Relaxed structures from a DFT study of the fcc Cu(001) / fcc Rh(001) junction

They can include metastable forms and reference structures, such as a clean host or a free molecule. Learned potentials proposed many of the starting structures, and made any amorphous part.

The stack (Cu70Rh45), relaxed in r2SCAN under constraints:
115
Lattice="8.0289 0 0 0 8.0289 0 0 0 34" pbc="T T F"
Cu 4.014 0 6.5
Cu 1.606 0.803 6.5
Cu 7.226 1.606 6.5
Cu 4.817 2.409 6.5
Cu 2.409 3.212 6.5
Cu 0 4.014 6.5
Cu 5.62 4.817 6.5
Cu 3.212 5.62 6.5
Cu 0.803 6.423 6.5
Cu 6.423 7.226 6.5
Cu 0 0 8.277
Cu 5.62 0.803 8.277
Cu 3.212 1.606 8.277
Cu 0.803 2.409 8.277
Cu 6.423 3.212 8.277
Cu 4.014 4.014 8.277
Cu 1.606 4.817 8.277
Cu 7.226 5.62 8.277
Cu 4.817 6.423 8.277
Cu 2.409 7.226 8.277
Cu 4.014 0 10.054
Cu 1.606 0.803 10.054
Cu 7.226 1.606 10.054
Cu 4.817 2.409 10.054
Cu 2.409 3.212 10.054
Cu 0 4.014 10.054
Cu 5.62 4.817 10.054
Cu 3.212 5.62 10.054
Cu 0.803 6.423 10.054
Cu 6.423 7.226 10.054
Cu 0.001 0.006 11.841
Cu 5.624 0.798 11.833
Cu 3.217 1.605 11.84
Cu 0.807 2.412 11.833
Cu 6.423 3.212 11.814
Cu 4.01 4.011 11.833
Cu 1.6 4.818 11.84
Cu 7.223 5.625 11.833
Cu 4.817 6.417 11.841
Cu 2.409 7.226 11.847
Cu 1.613 0.822 13.615
Cu 7.223 1.632 13.604
Cu 4.844 2.411 13.605
Cu 2.409 3.212 13.621
Cu 8.002 4.012 13.604
Cu 5.623 4.791 13.605
Cu 3.204 5.601 13.615
Cu 0.784 6.431 13.615
Cu 6.423 7.226 13.622
Cu 4.034 8.021 13.615
Cu 2.409 7.226 15.344
Cu 0.002 0.067 15.362
Cu 5.664 0.828 15.393
Cu 3.278 1.604 15.362
Cu 0.777 2.452 15.393
Cu 4.04 3.971 15.393
Cu 1.539 4.819 15.362
Cu 7.183 5.595 15.393
Cu 4.816 6.357 15.362
Cu 6.423 3.212 15.501
Cu 1.725 0.859 17.069
Cu 2.409 3.211 17.07
Cu 3.092 5.564 17.069
Cu 0.747 6.542 17.069
Cu 6.423 7.226 17.071
Cu 4.071 7.91 17.069
Cu 7.386 1.651 17.313
Cu 4.863 2.248 17.314
Cu 7.983 4.176 17.314
Cu 5.46 4.773 17.313
Rh 0.637 0.051 19.141
Rh 3.262 0.965 19.144
Rh 1.555 5.458 19.144
Rh 4.179 6.372 19.141
Rh 5.981 0.504 19.174
Rh 1.102 2.771 19.173
Rh 6.423 3.212 19.235
Rh 3.715 3.652 19.173
Rh 6.864 5.92 19.174
Rh 2.408 7.226 21.007
Rh 7.672 1.755 21.078
Rh 4.968 1.965 21.077
Rh 7.878 4.459 21.078
Rh 5.174 4.668 21.078
Rh 2.353 1.894 21.299
Rh 2.463 4.53 21.299
Rh 7.741 7.169 21.298
Rh 5.104 7.283 21.298
Rh 1.061 0.523 23.096
Rh 3.734 0.546 23.094
Rh 6.42 0.56 23.105
Rh 1.046 3.207 23.106
Rh 3.77 3.216 23.106
Rh 6.423 3.212 23.058
Rh 1.083 5.877 23.094
Rh 3.756 5.9 23.096
Rh 6.426 5.863 23.105
Rh 2.408 1.874 24.995
Rh 5.085 1.874 24.995
Rh 7.761 1.874 24.995
Rh 2.408 4.55 24.995
Rh 5.085 4.55 24.995
Rh 7.761 4.55 24.995
Rh 2.408 7.226 24.995
Rh 5.085 7.226 24.995
Rh 7.761 7.226 24.995
Rh 1.07 0.535 26.903
Rh 3.747 0.535 26.903
Rh 6.423 0.535 26.903
Rh 1.07 3.212 26.903
Rh 3.747 3.212 26.903
Rh 6.423 3.212 26.903
Rh 1.07 5.888 26.903
Rh 3.747 5.888 26.903
Rh 6.423 5.888 26.903

The stack (Cu69Rh45), relaxed in r2SCAN under constraints:
114
Lattice="8.0289 0 0 0 8.0289 0 0 0 34" pbc="T T F"
Cu 4.014 0 6.5
Cu 1.606 0.803 6.5
Cu 7.226 1.606 6.5
Cu 4.817 2.409 6.5
Cu 2.409 3.212 6.5
Cu 0 4.014 6.5
Cu 5.62 4.817 6.5
Cu 3.212 5.62 6.5
Cu 0.803 6.423 6.5
Cu 6.423 7.226 6.5
Cu 0 0 8.277
Cu 5.62 0.803 8.277
Cu 3.212 1.606 8.277
Cu 0.803 2.409 8.277
Cu 6.423 3.212 8.277
Cu 4.014 4.014 8.277
Cu 1.606 4.817 8.277
Cu 7.226 5.62 8.277
Cu 4.817 6.423 8.277
Cu 2.409 7.226 8.277
Cu 4.014 0 10.054
Cu 1.606 0.803 10.054
Cu 7.226 1.606 10.054
Cu 4.817 2.409 10.054
Cu 2.409 3.212 10.054
Cu 0 4.014 10.054
Cu 5.62 4.817 10.054
Cu 3.212 5.62 10.054
Cu 0.803 6.423 10.054
Cu 6.423 7.226 10.054
Cu 7.999 0.001 11.835
Cu 5.62 0.775 11.835
Cu 3.199 1.585 11.832
Cu 0.782 2.423 11.832
Cu 6.423 3.213 11.841
Cu 4.035 4.001 11.832
Cu 1.619 4.838 11.832
Cu 7.225 5.649 11.835
Cu 4.845 6.423 11.836
Cu 2.408 7.226 11.841
Cu 1.512 0.815 13.586
Cu 7.178 1.609 13.625
Cu 4.806 2.317 13.588
Cu 2.41 3.212 13.561
Cu 0.01 4.109 13.586
Cu 5.666 4.818 13.627
Cu 3.303 5.608 13.587
Cu 0.802 6.471 13.624
Cu 4.012 7.982 13.626
Cu 6.421 7.228 13.751
Cu 2.975 1.539 15.323
Cu 0.74 2.645 15.319
Cu 6.425 3.215 15.322
Cu 4.079 3.779 15.326
Cu 1.839 4.881 15.321
Cu 2.405 7.224 15.321
Cu 7.958 0.254 15.55
Cu 5.368 0.74 15.549
Cu 7.473 5.692 15.55
Cu 4.88 6.177 15.55
Cu 6.617 1.868 17.318
Cu 6.21 4.568 17.313
Cu 1.054 7.031 17.317
Cu 6.418 7.232 17.281
Cu 3.753 7.436 17.315
Cu 1.23 1.673 17.358
Cu 3.949 2.049 17.357
Cu 0.852 4.388 17.354
Cu 3.568 4.767 17.354
Rh 2.401 3.22 19.149
Rh 2.43 0.529 19.199
Rh 7.777 0.506 19.163
Rh 5.113 0.566 19.163
Rh 5.09 3.248 19.199
Rh 7.74 3.191 19.199
Rh 2.372 5.908 19.199
Rh 5.053 5.931 19.162
Rh 7.717 5.871 19.162
Rh 1.064 1.881 21.031
Rh 3.738 1.882 21.032
Rh 6.415 1.874 21.041
Rh 1.063 4.556 21.032
Rh 3.737 4.557 21.032
Rh 6.415 4.564 21.041
Rh 1.056 7.234 21.041
Rh 3.745 7.233 21.041
Rh 6.415 7.233 21.036
Rh 2.396 0.543 22.965
Rh 5.071 0.539 22.968
Rh 7.749 0.548 22.968
Rh 2.4 3.219 22.964
Rh 5.077 3.215 22.966
Rh 7.753 3.223 22.966
Rh 2.405 5.895 22.965
Rh 5.08 5.891 22.968
Rh 7.758 5.899 22.968
Rh 1.062 1.881 24.871
Rh 3.738 1.881 24.871
Rh 6.414 1.881 24.871
Rh 1.062 4.558 24.871
Rh 3.738 4.558 24.871
Rh 6.414 4.558 24.871
Rh 1.062 7.234 24.871
Rh 3.738 7.234 24.871
Rh 6.414 7.234 24.871
Rh 2.4 0.543 26.778
Rh 5.076 0.543 26.778
Rh 7.753 0.543 26.778
Rh 2.4 3.22 26.778
Rh 5.076 3.22 26.778
Rh 7.753 3.22 26.778
Rh 2.4 5.896 26.778
Rh 5.076 5.896 26.778
Rh 7.753 5.896 26.778

The stack (Cu70Rh45), relaxed in r2SCAN under constraints:
115
Lattice="8.0289 0 0 0 8.0289 0 0 0 34" pbc="T T F"
Cu 4.014 0 6.5
Cu 1.606 0.803 6.5
Cu 7.226 1.606 6.5
Cu 4.817 2.409 6.5
Cu 2.409 3.212 6.5
Cu 0 4.014 6.5
Cu 5.62 4.817 6.5
Cu 3.212 5.62 6.5
Cu 0.803 6.423 6.5
Cu 6.423 7.226 6.5
Cu 0 0 8.277
Cu 5.62 0.803 8.277
Cu 3.212 1.606 8.277
Cu 0.803 2.409 8.277
Cu 6.423 3.212 8.277
Cu 4.014 4.014 8.277
Cu 1.606 4.817 8.277
Cu 7.226 5.62 8.277
Cu 4.817 6.423 8.277
Cu 2.409 7.226 8.277
Cu 4.014 0 10.054
Cu 1.606 0.803 10.054
Cu 7.226 1.606 10.054
Cu 4.817 2.409 10.054
Cu 2.409 3.212 10.054
Cu 0 4.014 10.054
Cu 5.62 4.817 10.054
Cu 3.212 5.62 10.054
Cu 0.803 6.423 10.054
Cu 6.423 7.226 10.054
Cu -0.001 0 11.846
Cu 5.621 0.813 11.839
Cu 3.218 1.602 11.832
Cu 0.813 2.408 11.839
Cu 6.426 3.218 11.831
Cu 4.015 4.015 11.812
Cu 1.603 4.811 11.831
Cu 7.216 5.621 11.838
Cu 4.811 6.426 11.83
Cu 2.408 7.216 11.839
Cu 1.631 0.787 13.607
Cu 7.24 1.633 13.607
Cu 4.818 2.444 13.609
Cu 2.445 3.212 13.608
Cu 0.001 4.015 13.613
Cu 5.586 4.818 13.61
Cu 3.213 5.585 13.609
Cu 0.787 6.396 13.606
Cu 6.395 7.241 13.606
Cu 4.014 8.027 13.613
Cu 8.023 0 15.313
Cu 5.628 0.902 15.357
Cu 3.263 1.596 15.388
Cu 0.904 2.4 15.355
Cu 6.435 3.265 15.393
Cu 1.6 4.767 15.391
Cu 7.127 5.632 15.359
Cu 4.765 6.432 15.396
Cu 2.397 7.126 15.357
Cu 4.018 4.013 15.532
Cu 4.003 0 17.105
Cu 1.651 0.565 17.073
Cu 7.467 1.665 17.078
Cu 0.012 4.016 17.104
Cu 0.559 6.373 17.084
Cu 6.361 7.474 17.09
Cu 5.118 2.503 17.331
Cu 2.521 2.908 17.332
Cu 5.53 5.109 17.333
Cu 2.919 5.515 17.334
Rh 4.031 4.006 19.208
Rh 3.975 1.323 19.27
Rh 6.652 1.268 19.317
Rh 1.301 1.388 19.317
Rh 6.714 3.942 19.263
Rh 1.35 4.067 19.265
Rh 6.772 6.621 19.314
Rh 1.418 6.742 19.314
Rh 4.098 6.689 19.262
Rh 2.705 0.007 21.145
Rh 0.003 2.677 21.144
Rh 2.689 2.691 21.121
Rh 5.35 2.66 21.122
Rh 0.036 5.334 21.145
Rh 5.38 5.32 21.12
Rh 2.719 5.352 21.12
Rh 0.02 8.019 21.139
Rh 5.363 8.002 21.145
Rh 1.361 1.329 23.068
Rh 4.036 1.333 23.066
Rh 6.711 1.332 23.068
Rh 1.363 4.004 23.066
Rh 4.035 4.005 23.066
Rh 6.707 4.007 23.066
Rh 1.357 6.678 23.068
Rh 4.032 6.677 23.066
Rh 6.707 6.682 23.069
Rh 0.02 2.667 24.971
Rh 2.696 2.667 24.971
Rh 5.372 2.667 24.971
Rh 0.02 5.343 24.971
Rh 2.696 5.343 24.971
Rh 5.372 5.343 24.971
Rh 0.02 8.019 24.971
Rh 2.696 8.019 24.971
Rh 5.372 8.019 24.971
Rh 1.358 1.329 26.878
Rh 4.034 1.329 26.878
Rh 6.711 1.329 26.878
Rh 1.358 4.005 26.878
Rh 4.034 4.005 26.878
Rh 6.711 4.005 26.878
Rh 1.358 6.681 26.878
Rh 4.034 6.681 26.878
Rh 6.711 6.681 26.878

The stack (Cu70Rh45), relaxed in r2SCAN under constraints:
115
Lattice="8.0289 0 0 0 8.0289 0 0 0 34" pbc="T T F"
Cu 4.014 0 6.5
Cu 1.606 0.803 6.5
Cu 7.226 1.606 6.5
Cu 4.817 2.409 6.5
Cu 2.409 3.212 6.5
Cu 0 4.014 6.5
Cu 5.62 4.817 6.5
Cu 3.212 5.62 6.5
Cu 0.803 6.423 6.5
Cu 6.423 7.226 6.5
Cu 0 0 8.277
Cu 5.62 0.803 8.277
Cu 3.212 1.606 8.277
Cu 0.803 2.409 8.277
Cu 6.423 3.212 8.277
Cu 4.014 4.014 8.277
Cu 1.606 4.817 8.277
Cu 7.226 5.62 8.277
Cu 4.817 6.423 8.277
Cu 2.409 7.226 8.277
Cu 4.014 0 10.054
Cu 1.606 0.803 10.054
Cu 7.226 1.606 10.054
Cu 4.817 2.409 10.054
Cu 2.409 3.212 10.054
Cu 0 4.014 10.054
Cu 5.62 4.817 10.054
Cu 3.212 5.62 10.054
Cu 0.803 6.423 10.054
Cu 6.423 7.226 10.054
Cu -0.001 0 11.837
Cu 5.611 0.807 11.824
Cu 3.207 1.597 11.824
Cu 0.796 2.403 11.843
Cu 6.418 3.22 11.843
Cu 4.015 4.015 11.836
Cu 1.612 4.809 11.843
Cu 7.234 5.626 11.843
Cu 4.822 6.432 11.823
Cu 2.417 7.221 11.823
Cu 1.618 0.771 13.605
Cu 7.189 1.603 13.605
Cu 4.788 2.398 13.606
Cu 2.412 3.175 13.605
Cu 0.002 4.014 13.62
Cu 5.618 4.856 13.604
Cu 3.242 5.635 13.606
Cu 0.84 6.425 13.604
Cu 6.41 7.255 13.607
Cu 4.014 8.028 13.626
Cu 0.758 2.328 15.332
Cu 6.347 3.261 15.333
Cu 1.686 4.773 15.334
Cu 7.275 5.695 15.335
Cu 5.563 0.848 15.443
Cu 3.166 1.552 15.442
Cu 4.016 4.02 15.359
Cu 8.026 8.027 15.359
Cu 4.863 6.476 15.452
Cu 2.46 7.18 15.45
Cu 0.009 4.006 16.917
Cu 7.051 1.812 17.145
Cu 2.212 3.042 17.145
Cu 1.408 0.606 17.243
Cu 4.627 2.6 17.231
Cu 5.844 4.99 17.16
Cu 0.97 6.21 17.156
Cu 6.598 7.426 17.238
Cu 4.002 0.009 17.333
Cu 3.419 5.434 17.251
Rh 5.399 1.288 19.224
Rh 2.715 1.416 19.225
Rh 5.269 6.631 19.22
Rh 2.587 6.76 19.221
Rh 0.022 1.336 19.325
Rh 5.312 3.979 19.325
Rh 7.999 4.024 19.322
Rh 2.658 4.067 19.324
Rh 7.962 6.711 19.322
Rh 1.332 0.014 21.138
Rh 3.992 0.009 21.107
Rh 6.651 0.003 21.139
Rh 1.323 2.682 21.135
Rh 3.994 2.669 21.14
Rh 6.661 2.675 21.134
Rh 1.317 5.373 21.134
Rh 3.983 5.38 21.137
Rh 6.654 5.367 21.134
Rh 2.647 1.34 23.067
Rh 7.997 1.345 23.066
Rh 5.321 1.351 23.067
Rh 2.653 4.017 23.065
Rh 5.326 4.031 23.065
Rh 8.004 4.024 23.065
Rh 2.659 6.697 23.067
Rh 5.332 6.707 23.067
Rh 8.011 6.702 23.065
Rh 1.313 0.009 24.97
Rh 3.99 0.009 24.97
Rh 6.666 0.009 24.97
Rh 1.313 2.686 24.97
Rh 3.99 2.686 24.97
Rh 6.666 2.686 24.97
Rh 1.313 5.362 24.97
Rh 3.99 5.362 24.97
Rh 6.666 5.362 24.97
Rh 2.651 1.348 26.877
Rh 5.328 1.348 26.877
Rh 8.004 1.348 26.877
Rh 2.651 4.024 26.877
Rh 5.328 4.024 26.877
Rh 8.004 4.024 26.877
Rh 2.651 6.7 26.877
Rh 5.328 6.7 26.877
Rh 8.004 6.7 26.877

The stack (Cu71Rh45), relaxed in r2SCAN under constraints:
116
Lattice="8.0289 0 0 0 8.0289 0 0 0 34" pbc="T T F"
Cu 4.014 0 6.5
Cu 1.606 0.803 6.5
Cu 7.226 1.606 6.5
Cu 4.817 2.409 6.5
Cu 2.409 3.212 6.5
Cu 0 4.014 6.5
Cu 5.62 4.817 6.5
Cu 3.212 5.62 6.5
Cu 0.803 6.423 6.5
Cu 6.423 7.226 6.5
Cu 0 0 8.277
Cu 5.62 0.803 8.277
Cu 3.212 1.606 8.277
Cu 0.803 2.409 8.277
Cu 6.423 3.212 8.277
Cu 4.014 4.014 8.277
Cu 1.606 4.817 8.277
Cu 7.226 5.62 8.277
Cu 4.817 6.423 8.277
Cu 2.409 7.226 8.277
Cu 4.014 0 10.054
Cu 1.606 0.803 10.054
Cu 7.226 1.606 10.054
Cu 4.817 2.409 10.054
Cu 2.409 3.212 10.054
Cu 0 4.014 10.054
Cu 5.62 4.817 10.054
Cu 3.212 5.62 10.054
Cu 0.803 6.423 10.054
Cu 6.423 7.226 10.054
Cu 0.019 0 11.827
Cu 5.618 0.815 11.841
Cu 3.199 1.622 11.827
Cu 0.815 2.393 11.827
Cu 6.425 3.2 11.841
Cu 3.996 4.014 11.827
Cu 1.597 4.804 11.819
Cu 2.418 7.239 11.818
Cu 7.228 5.617 11.863
Cu 4.815 6.426 11.863
Cu 3.977 0.055 13.599
Cu 7.283 1.574 13.611
Cu 4.76 2.44 13.611
Cu 0.038 3.959 13.6
Cu 5.596 4.767 13.597
Cu 3.145 5.596 13.59
Cu 0.869 6.448 13.59
Cu 6.447 7.277 13.597
Cu 1.64 0.817 13.67
Cu 2.375 3.198 13.67
Cu 7.295 5.632 15.167
Cu 4.748 6.412 15.168
Cu 5.576 0.91 15.313
Cu 6.467 3.104 15.314
Cu 3.873 4.093 15.454
Cu 1.51 4.806 15.498
Cu 2.505 7.239 15.498
Cu 0.142 7.951 15.454
Cu 3.217 1.692 15.56
Cu 0.798 2.323 15.561
Cu 5.833 4.795 16.739
Cu 6.211 7.25 16.739
Cu 1.849 0.686 17.428
Cu 7.376 1.077 17.446
Cu 4.668 2.94 17.447
Cu 2.166 3.33 17.429
Cu 4.391 0.576 17.492
Cu 7.654 3.441 17.492
Cu 7.76 5.891 17.597
Cu 2.008 6.023 17.588
Cu 4.286 6.154 17.599
Rh 6.027 4.666 19.311
Rh 6.018 7.379 19.311
Rh 0.698 2.027 19.393
Rh 3.318 1.99 19.393
Rh 6.022 2.008 19.386
Rh 3.348 4.642 19.392
Rh 0.735 4.651 19.449
Rh 0.667 7.404 19.392
Rh 3.28 7.394 19.449
Rh 4.694 0.67 21.236
Rh 7.353 0.665 21.236
Rh 7.35 3.346 21.236
Rh 4.691 3.351 21.236
Rh 4.698 6.023 21.21
Rh 7.346 6.022 21.21
Rh 1.994 0.68 21.296
Rh 2.021 3.336 21.296
Rh 2.008 6.023 21.265
Rh 0.656 2.009 23.184
Rh 3.36 2.007 23.184
Rh 6.022 2.008 23.179
Rh 0.658 4.685 23.176
Rh 3.351 4.695 23.177
Rh 6.021 4.686 23.171
Rh 0.664 7.351 23.177
Rh 3.357 7.36 23.176
Rh 6.024 7.36 23.171
Rh 2.008 0.67 25.081
Rh 4.684 0.67 25.081
Rh 7.36 0.67 25.081
Rh 2.008 3.346 25.081
Rh 4.684 3.346 25.081
Rh 7.36 3.346 25.081
Rh 2.008 6.023 25.081
Rh 4.684 6.023 25.081
Rh 7.36 6.023 25.081
Rh 0.67 2.008 26.989
Rh 3.346 2.008 26.989
Rh 6.022 2.008 26.989
Rh 0.67 4.684 26.989
Rh 3.346 4.684 26.989
Rh 6.022 4.684 26.989
Rh 0.67 7.361 26.989
Rh 3.346 7.361 26.989
Rh 6.022 7.361 26.989

The stack (Cu69Rh45), relaxed in r2SCAN under constraints:
114
Lattice="8.0289 0 0 0 8.0289 0 0 0 34" pbc="T T F"
Cu 4.014 0 6.5
Cu 1.606 0.803 6.5
Cu 7.226 1.606 6.5
Cu 4.817 2.409 6.5
Cu 2.409 3.212 6.5
Cu 0 4.014 6.5
Cu 5.62 4.817 6.5
Cu 3.212 5.62 6.5
Cu 0.803 6.423 6.5
Cu 6.423 7.226 6.5
Cu 0 0 8.277
Cu 5.62 0.803 8.277
Cu 3.212 1.606 8.277
Cu 0.803 2.409 8.277
Cu 6.423 3.212 8.277
Cu 4.014 4.014 8.277
Cu 1.606 4.817 8.277
Cu 7.226 5.62 8.277
Cu 4.817 6.423 8.277
Cu 2.409 7.226 8.277
Cu 4.014 0 10.054
Cu 1.606 0.803 10.054
Cu 7.226 1.606 10.054
Cu 4.817 2.409 10.054
Cu 2.409 3.212 10.054
Cu 0 4.014 10.054
Cu 5.62 4.817 10.054
Cu 3.212 5.62 10.054
Cu 0.803 6.423 10.054
Cu 6.423 7.226 10.054
Cu 0.005 0.004 11.828
Cu 5.62 0.803 11.815
Cu 3.207 1.602 11.828
Cu 0.795 2.413 11.837
Cu 6.419 3.218 11.838
Cu 4.014 4.004 11.844
Cu 1.606 4.817 11.849
Cu 7.226 5.631 11.844
Cu 4.822 6.417 11.838
Cu 2.416 7.222 11.837
Cu 4.037 0.002 13.603
Cu 1.606 0.803 13.614
Cu 7.203 1.604 13.603
Cu 4.814 2.372 13.608
Cu 2.396 3.18 13.62
Cu 8.012 4.039 13.613
Cu 5.62 4.817 13.633
Cu 3.228 5.596 13.613
Cu 0.815 6.455 13.62
Cu 6.427 7.263 13.609
Cu 0.733 2.41 15.344
Cu 2.478 7.224 15.345
Cu 0.02 0.091 15.428
Cu 3.191 1.515 15.427
Cu 6.386 3.191 15.375
Cu 3.992 3.909 15.364
Cu 1.606 4.817 15.355
Cu 7.248 5.726 15.364
Cu 4.854 6.443 15.375
Cu 5.62 0.803 15.495
Cu 7.986 4.15 17.037
Cu 5.621 4.817 17.028
Cu 3.255 5.483 17.038
Cu 2.233 3.041 17.063
Cu 0.978 6.592 17.063
Cu 7.18 1.792 17.279
Cu 4.636 2.355 17.279
Cu 6.603 7.28 17.278
Cu 4.059 7.843 17.28
Rh 0.354 0.345 19.03
Rh 2.855 1.259 19.032
Rh 0.711 3.052 19.118
Rh 6.041 3.507 19.124
Rh 3.349 3.949 19.086
Rh 7.888 5.684 19.084
Rh 5.197 6.128 19.123
Rh 2.499 6.581 19.118
Rh 5.62 0.803 19.174
Rh 7.057 2.06 21.027
Rh 4.334 2.239 20.993
Rh 1.604 4.818 20.961
Rh 6.905 7.397 20.993
Rh 4.182 7.576 21.027
Rh 1.656 2.116 21.234
Rh 6.942 4.767 21.227
Rh 4.297 4.869 21.226
Rh 1.555 7.522 21.233
Rh 0.242 0.8 23.04
Rh 2.968 0.808 23.04
Rh 5.619 0.804 22.992
Rh 5.618 3.449 23.024
Rh 0.277 3.47 23.029
Rh 2.952 3.49 23.029
Rh 0.258 6.146 23.029
Rh 2.933 6.166 23.029
Rh 5.621 6.188 23.023
Rh 1.605 2.142 24.926
Rh 4.281 2.142 24.926
Rh 6.958 2.142 24.926
Rh 1.605 4.818 24.926
Rh 4.281 4.818 24.926
Rh 6.958 4.818 24.926
Rh 1.605 7.494 24.926
Rh 4.281 7.494 24.926
Rh 6.958 7.494 24.926
Rh 0.267 0.804 26.834
Rh 2.943 0.804 26.834
Rh 5.619 0.804 26.834
Rh 0.267 3.48 26.834
Rh 2.943 3.48 26.834
Rh 5.619 3.48 26.834
Rh 0.267 6.156 26.834
Rh 2.943 6.156 26.834
Rh 5.619 6.156 26.834

One of the parted halves (Cu70), relaxed in r2SCAN with the first 30 atoms held:
70
Lattice="8.0289 0 0 0 8.0289 0 0 0 34" pbc="T T F"
Cu 4.014 0 6.5
Cu 1.606 0.803 6.5
Cu 7.226 1.606 6.5
Cu 4.817 2.409 6.5
Cu 2.409 3.212 6.5
Cu 0 4.014 6.5
Cu 5.62 4.817 6.5
Cu 3.212 5.62 6.5
Cu 0.803 6.423 6.5
Cu 6.423 7.226 6.5
Cu 0 0 8.277
Cu 5.62 0.803 8.277
Cu 3.212 1.606 8.277
Cu 0.803 2.409 8.277
Cu 6.423 3.212 8.277
Cu 4.014 4.014 8.277
Cu 1.606 4.817 8.277
Cu 7.226 5.62 8.277
Cu 4.817 6.423 8.277
Cu 2.409 7.226 8.277
Cu 4.014 0 10.054
Cu 1.606 0.803 10.054
Cu 7.226 1.606 10.054
Cu 4.817 2.409 10.054
Cu 2.409 3.212 10.054
Cu 0 4.014 10.054
Cu 5.62 4.817 10.054
Cu 3.212 5.62 10.054
Cu 0.803 6.423 10.054
Cu 6.423 7.226 10.054
Cu 0 0 11.835
Cu 5.62 0.803 11.834
Cu 3.212 1.604 11.834
Cu 0.804 2.408 11.834
Cu 6.423 3.211 11.833
Cu 4.014 4.014 11.834
Cu 1.606 4.817 11.834
Cu 7.226 5.62 11.833
Cu 4.817 6.423 11.834
Cu 2.408 7.225 11.834
Cu 1.606 0.802 13.614
Cu 7.227 1.605 13.614
Cu 4.82 2.408 13.614
Cu 2.41 3.209 13.613
Cu 0.001 4.014 13.613
Cu 5.621 4.816 13.613
Cu 3.212 5.618 13.614
Cu 0.802 6.421 13.614
Cu 6.423 7.225 13.614
Cu 4.015 8.028 13.614
Cu 5.622 0.801 15.401
Cu 3.213 1.604 15.399
Cu 0.804 2.408 15.4
Cu 6.425 3.212 15.4
Cu 4.016 4.014 15.399
Cu 1.606 4.816 15.4
Cu 7.226 5.619 15.4
Cu 4.818 6.422 15.4
Cu 2.409 7.224 15.4
Cu 0.001 8.027 15.4
Cu 1.606 0.802 17.12
Cu 7.227 1.604 17.122
Cu 4.819 2.408 17.122
Cu 2.411 3.21 17.122
Cu 0.001 4.013 17.122
Cu 5.621 4.816 17.123
Cu 3.212 5.62 17.123
Cu 0.803 6.421 17.121
Cu 6.424 7.224 17.125
Cu 4.016 8.028 17.123

One of the parted halves (Rh45), relaxed in r2SCAN with the first 18 atoms held:
45
Lattice="8.0289 0 0 0 8.0289 0 0 0 34" pbc="T T F"
Rh 0.02 2.667 24.971
Rh 2.696 2.667 24.971
Rh 5.372 2.667 24.971
Rh 0.02 5.343 24.971
Rh 2.696 5.343 24.971
Rh 5.372 5.343 24.971
Rh 0.02 8.019 24.971
Rh 2.696 8.019 24.971
Rh 5.372 8.019 24.971
Rh 1.358 1.329 26.878
Rh 4.034 1.329 26.878
Rh 6.711 1.329 26.878
Rh 1.358 4.005 26.878
Rh 4.034 4.005 26.878
Rh 6.711 4.005 26.878
Rh 1.358 6.681 26.878
Rh 4.034 6.681 26.878
Rh 6.711 6.681 26.878
Rh 1.358 1.329 19.314
Rh 4.034 1.329 19.314
Rh 6.71 1.329 19.315
Rh 1.358 4.005 19.315
Rh 4.034 4.006 19.315
Rh 6.711 4.006 19.315
Rh 1.357 6.682 19.315
Rh 4.034 6.682 19.315
Rh 6.71 6.682 19.315
Rh 0.02 2.667 21.138
Rh 2.696 2.667 21.137
Rh 5.372 2.667 21.138
Rh 0.02 5.344 21.138
Rh 2.696 5.344 21.138
Rh 5.372 5.344 21.138
Rh 0.019 8.02 21.137
Rh 2.696 8.02 21.137
Rh 5.372 8.02 21.137
Rh 1.358 1.329 23.065
Rh 4.034 1.329 23.064
Rh 6.71 1.329 23.065
Rh 1.358 4.005 23.065
Rh 4.034 4.005 23.065
Rh 6.71 4.005 23.065
Rh 1.358 6.682 23.065
Rh 4.034 6.682 23.065
Rh 6.71 6.682 23.065
